Relaxed crystal structures

PbF3 (P42/mcm), relaxed in r2SCAN:
{"group": "P4_2/mcm", "cell": {"a": 5.333, "c": 8.933}, "sites": [["Pb", "2a", 0, 0, 0], ["Pb", "2d", 0.5, 0.5, 0.25], ["F", "4i", 0.2799, 0.2799, 0], ["F", "8o", 0.2028, 0.2028, 0.3436]]}

AgPbF6 (P-1), relaxed in r2SCAN:
{"group": "P-1", "cell": {"a": 6.191, "b": 5.985, "c": 5.788, "alpha": 52.27, "beta": 52.63, "gamma": 50.7}, "sites": [["Pb", "1a", 0, 0, 0], ["Ag", "1h", 0.5, 0.5, 0.5], ["F", "2i", 0.0669, 0.3871, 0.7734], ["F", "2i", 0.7429, 0.0874, 0.4184], ["F", "2i", 0.3908, 0.7462, 0.1016]]}

PbPdF6 (R-3), relaxed in r2SCAN:
{"group": "R-3", "cell": {"a": 5.24, "c": 14.979}, "sites": [["Pb", "3a", 0, 0, 0], ["Pd", "3b", 0, 0, 0.5], ["F", "18f", 0.3181, 0.3296, 0.0815]]}

PbPdF8 (P-1), relaxed in r2SCAN:
{"group": "P-1", "cell": {"a": 6.925, "b": 5.101, "c": 5.283, "alpha": 96.48, "beta": 133.41, "gamma": 83.04}, "sites": [["Pb", "1a", 0, 0, 0], ["Pd", "1g", 0, 0.5, 0.5], ["F", "2i", 0.3263, 0.1523, 0.1927], ["F", "2i", 0.1945, 0.1736, 0.5627], ["F", "2i", 0.762, 0.3511, 0.034], ["F", "2i", 0.1672, 0.6679, 0.3894]]}

PdSnF8 (P-1), no spin, relaxed in r2SCAN:
{"group": "P-1", "cell": {"a": 6.864, "b": 4.987, "c": 5.16, "alpha": 95.85, "beta": 132.87, "gamma": 83.29}, "sites": [["Sn", "1a", 0, 0, 0], ["Pd", "1g", 0, 0.5, 0.5], ["F", "2i", 0.3111, 0.1512, 0.1778], ["F", "2i", 0.1925, 0.1671, 0.552], ["F", "2i", 0.7699, 0.3417, 0.0314], ["F", "2i", 0.1667, 0.6797, 0.3858]]}

AgPbF8 (P2/m), relaxed in r2SCAN:
{"group": "P2/m", "cell": {"a": 4.899, "b": 5.905, "c": 4.936, "beta": 91.27}, "sites": [["Ag", "1a", 0, 0, 0], ["Pb", "1f", 0, 0.5, 0.5], ["F", "2m", 0.2912, 0, 0.759], ["F", "2n", 0.3291, 0.5, 0.7337], ["F", "4o", 0.176, 0.2456, 0.2353]]}

PbAuF8 (P-1), relaxed in r2SCAN:
{"group": "P-1", "cell": {"a": 8.413, "b": 7.581, "c": 5.737, "alpha": 114.14, "beta": 118, "gamma": 83.38}, "sites": [["Pb", "1a", 0, 0, 0], ["Pb", "1d", 0.5, 0, 0], ["Au", "1c", 0, 0.5, 0], ["Au", "1e", 0.5, 0.5, 0], ["F", "2i", 0.2205, 0.0166, 0.9061], ["F", "2i", 0.1956, 0.0556, 0.3901], ["F", "2i", 0.5658, 0.1923, 0.3891], ["F", "2i", 0.9652, 0.3149, 0.1371], ["F", "2i", 0.5306, 0.2271, 0.8539], ["F", "2i", 0.0182, 0.7236, 0.3307], ["F", "2i", 0.704, 0.5274, 0.3577], ["F", "2i", 0.3469, 0.4401, 0.1249]]}

PbAuF8 (P1), no spin, relaxed in r2SCAN:
{"group": "P1", "cell": {"a": 8.422, "b": 7.289, "c": 6.184, "alpha": 109.48, "beta": 118.53, "gamma": 86.75}, "sites": [["Pb", "1a", 0.008, 0.986, 0.022], ["Pb", "1a", 0.503, 0.0611, 0.009], ["Au", "1a", 0.0184, 0.4913, -0.0764], ["Au", "1a", 0.5326, 0.5119, -0.0606], ["F", "1a", 0.2306, 1.0336, 0.9441], ["F", "1a", 0.7842, 1.0296, 0.1163], ["F", "1a", 0.2026, 0.0953, 0.3866], ["F", "1a", 0.8095, 0.9293, 0.6616], ["F", "1a", 0.5953, 0.2011, 0.384], ["F", "1a", 0.4219, 0.8774, 0.6531], ["F", "1a", -0.018, 0.3105, 0.0732], ["F", "1a", 0.0595, 0.68, 0.7923], ["F", "1a", 0.569, 0.2463, 0.8019], ["F", "1a", 0.4971, 0.7757, 0.1002], ["F", "1a", 0.0161, 0.7383, 0.1806], ["F", "1a", 0.0187, 0.267, 0.6603], ["F", "1a", 0.7479, 0.528, 0.2575], ["F", "1a", 0.3158, 0.4927, 0.6233], ["F", "1a", 0.4006, 0.3901, 0.0505], ["F", "1a", 0.6642, 0.6113, 0.8177]]}

PbAuF8 (P1), relaxed in r2SCAN:
{"group": "P1", "cell": {"a": 8.419, "b": 7.29, "c": 6.185, "alpha": 109.48, "beta": 118.49, "gamma": 86.75}, "sites": [["Pb", "1a", 0.008, 0.986, 0.022], ["Pb", "1a", 0.5029, 0.061, 0.0089], ["Au", "1a", 0.0183, 0.4913, 0.9234], ["Au", "1a", 0.5326, 0.5119, 0.9396], ["F", "1a", 0.2302, 0.0333, 0.9429], ["F", "1a", 0.7843, 0.0296, 0.1166], ["F", "1a", 0.203, 0.0952, 0.3861], ["F", "1a", 0.8095, 0.9298, 0.6619], ["F", "1a", 0.5947, 0.2011, 0.3836], ["F", "1a", 0.4225, 0.8773, 0.6533], ["F", "1a", 0.9822, 0.3105, 0.0732], ["F", "1a", 0.059, 0.68, 0.7918], ["F", "1a", 0.5692, 0.2464, 0.8023], ["F", "1a", 0.4969, 0.7757, 0.1002], ["F", "1a", 0.0162, 0.7383, 0.1807], ["F", "1a", 0.0183, 0.2671, 0.6598], ["F", "1a", 0.7478, 0.5281, 0.2577], ["F", "1a", 0.3159, 0.4926, 0.6236], ["F", "1a", 0.4004, 0.3902, 0.0508], ["F", "1a", 0.6643, 0.6113, 0.8179]]}

AgPbF8 (P-1), relaxed in r2SCAN:
{"group": "P-1", "cell": {"a": 5.766, "b": 7.557, "c": 7.558, "alpha": 81.72, "beta": 72.29, "gamma": 68.21}, "sites": [["Ag", "1a", 0, 0, 0], ["Ag", "1f", 0.5, 0, 0.5], ["Pb", "1e", 0.5, 0.5, 0], ["Pb", "1g", 0, 0.5, 0.5], ["F", "2i", 0.1208, 0.2002, 0.9966], ["F", "2i", 0.1654, 0.4614, 0.2055], ["F", "2i", 0.168, 0.6886, 0.4676], ["F", "2i", 0.2076, 0.973, 0.7084], ["F", "2i", 0.3056, 0.0507, 0.3268], ["F", "2i", 0.3257, 0.8058, 0.0457], ["F", "2i", 0.3481, 0.5291, 0.793], ["F", "2i", 0.3598, 0.2738, 0.5452]]}

PbAuF8 (P1), relaxed in r2SCAN:
{"group": "P1", "cell": {"a": 8.482, "b": 7.364, "c": 5.509, "alpha": 107.02, "beta": 121.56, "gamma": 86.73}, "sites": [["Pb", "1a", 0.008, 0.986, 0.022], ["Pb", "1a", 0.4628, 0.0407, 0.8822], ["Au", "1a", 0.0205, 0.5021, 0.9436], ["Au", "1a", 0.5251, 0.5186, 0.8863], ["F", "1a", 0.2318, 0.0333, 0.9488], ["F", "1a", 0.7669, 0.0044, 0.052], ["F", "1a", 0.2083, 0.1083, 0.4653], ["F", "1a", 0.8273, 0.9448, 0.5922], ["F", "1a", 0.5863, 0.2002, 0.2995], ["F", "1a", 0.4228, 0.8473, 0.517], ["F", "1a", 0.9723, 0.3077, 0.0853], ["F", "1a", 0.0691, 0.6909, 0.8015], ["F", "1a", 0.5686, 0.2593, 0.7608], ["F", "1a", 0.4819, 0.7751, 0.031], ["F", "1a", 0.0289, 0.749, 0.2287], ["F", "1a", 1.0022, 0.2876, 0.6396], ["F", "1a", 0.7412, 0.5444, 0.2702], ["F", "1a", 0.3091, 0.4908, 0.4989], ["F", "1a", 0.3745, 0.4198, -0.0067], ["F", "1a", 0.6722, 0.6025, 0.7632]]}
